Relaxed structures: Si0.59375Ge0.34375Sn0.0625/Si0.9375Ge0.0625 on Si(001)

Each layer is strained to the substrate's lattice, and an alloy is one quasirandom cell.

Bulk Si0.59375Ge0.34375Sn0.0625, strained in its (001) plane (11 Ge, 19 Si and 2 Sn atoms), relaxed in r2SCAN+rVV10:
32
Lattice="7.682 0 0 0 7.682 0 0 0 11.3404" pbc="T T T"
Si 3.875 3.851 0.693
Ge 3.848 7.673 0.716
Si 7.649 3.958 0.802
Si 7.674 7.556 0.836
Ge 1.961 3.892 2.1
Si 5.722 3.862 2.13
Si 1.92 7.63 2.147
Si 5.76 7.658 2.172
Ge 1.954 1.91 3.506
Si 5.726 1.934 3.487
Si 5.729 5.744 3.53
Si 1.951 5.767 3.552
Si 7.677 5.667 4.844
Si 3.872 1.905 4.932
Ge 7.646 2.02 4.878
Si 3.846 5.77 4.91
Ge 3.849 3.862 6.295
Si 7.673 3.879 6.328
Ge 3.854 7.651 6.353
Sn 7.673 7.651 6.402
Ge 1.91 3.872 7.737
Ge 5.771 3.901 7.766
Si 5.649 7.631 7.886
Si 2.035 7.659 7.859
Ge 2.041 1.928 9.166
Ge 5.648 1.923 9.16
Ge 1.931 5.763 9.282
Si 5.747 5.766 9.275
Sn 0 1.904 10.692
Si 3.848 1.958 10.671
Si 3.871 5.726 10.661
Si 7.648 5.769 10.676

A superlattice of the two layers (17 Ge, 77 Si and 2 Sn atoms), relaxed in r2SCAN:
96
Lattice="7.682 0 0 0 7.682 0 0 0 33.3705" pbc="T T T"
Si 3.872 3.846 0.668
Si 7.652 3.839 0.721
Ge 3.845 7.672 0.741
Si 7.675 7.679 0.743
Si 5.735 3.839 2.089
Ge 1.947 3.863 2.066
Si 1.891 7.656 2.124
Si 5.787 7.679 2.143
Ge 1.957 1.911 3.513
Si 5.723 1.936 3.481
Si 5.759 5.742 3.48
Si 1.922 5.763 3.501
Si 7.678 5.665 4.837
Si 3.845 5.772 4.847
Si 3.876 1.905 4.933
Ge 7.642 2.023 4.878
Ge 3.851 3.878 6.274
Si 7.672 3.882 6.328
Ge 3.855 7.637 6.336
Sn 7.672 7.65 6.406
Ge 1.915 3.879 7.734
Ge 5.767 3.908 7.765
Si 5.642 7.627 7.891
Si 2.042 7.656 7.862
Ge 2.047 1.932 9.172
Ge 5.641 1.927 9.167
Ge 1.934 5.762 9.294
Si 5.742 5.765 9.288
Sn 0 1.902 10.704
Si 3.848 1.971 10.696
Si 3.872 5.717 10.685
Si 7.646 5.772 10.688
Si 3.873 3.855 12.09
Ge 3.848 7.673 12.067
Si 7.647 3.962 12.157
Si 7.673 7.552 12.198
Ge 1.936 3.901 13.491
Si 5.744 3.869 13.52
Si 1.927 7.624 13.506
Si 5.753 7.656 13.532
Ge 1.937 1.897 14.87
Si 5.742 1.922 14.857
Si 1.945 5.785 14.947
Si 5.735 5.762 14.923
Si 3.869 1.916 16.274
Ge 7.649 1.919 16.29
Si 3.847 5.765 16.315
Si 7.675 5.766 16.274
Si 3.851 0.008 17.663
Si 3.848 3.832 17.651
Si 7.676 3.87 17.666
Si 7.672 7.655 17.674
Si 1.923 0 19.022
Si 1.924 3.841 19.011
Si 5.759 3.846 19.032
Si 5.759 7.677 19.042
Si 1.919 1.926 20.38
Si 5.764 1.922 20.394
Si 1.927 5.755 20.384
Si 5.755 5.759 20.407
Si 0.006 1.925 21.75
Si 3.836 1.925 21.753
Si 0.008 5.756 21.755
Si 3.834 5.756 21.766
Si 0.026 0.004 23.103
Si 3.816 0.002 23.111
Si 0.003 3.836 23.126
Si 3.839 3.838 23.134
Si 1.918 0.004 24.495
Ge 5.765 0.004 24.495
Si 1.918 3.835 24.496
Si 5.766 3.835 24.497
Si 1.899 5.76 25.848
Si 1.921 1.921 25.87
Si 5.761 1.944 25.893
Si 5.785 5.736 25.871
Si 0.006 1.924 27.241
Si 0.007 5.756 27.241
Si 3.835 1.925 27.25
Ge 3.836 5.755 27.25
Si 0.004 0 28.601
Si 3.838 0.024 28.633
Si 0.007 3.838 28.611
Si 3.834 3.815 28.646
Si 1.911 0.003 29.988
Si 5.772 0.005 29.972
Si 1.909 3.835 29.998
Si 5.773 3.833 29.983
Si 5.774 1.913 31.35
Si 5.772 5.766 31.331
Si 1.908 1.917 31.364
Si 1.91 5.762 31.355
Si 3.846 1.926 32.698
Si 7.676 1.914 32.74
Si 3.851 5.752 32.683
Si 7.671 5.763 32.729
